Relaxed structures from a DFT study of the gas-phase oxidative addition IrCl(CO)3 + H2O → IrH(OH)Cl(CO)3

They can include metastable forms and fragments. Learned potentials proposed many of the starting structures.

A free molecule (3 C, 1 Cl, 2 H, 1 Ir and 4 O atoms, singlet), relaxed in ωB97X-D3(BJ):
11
pbc="F F F"
Ir -0.041 0.045 -0.129
C -0.018 -1.816 -0.744
O 0.068 -2.884 -1.092
C -1.937 0.264 -0.291
O -3.062 0.389 -0.37
C 0.312 1.891 0.426
O 0.587 2.936 0.745
Cl -0.189 -0.674 2.185
H 0.202 0.498 -1.634
O 1.958 -0.173 -0.001
H 2.12 -0.476 0.904
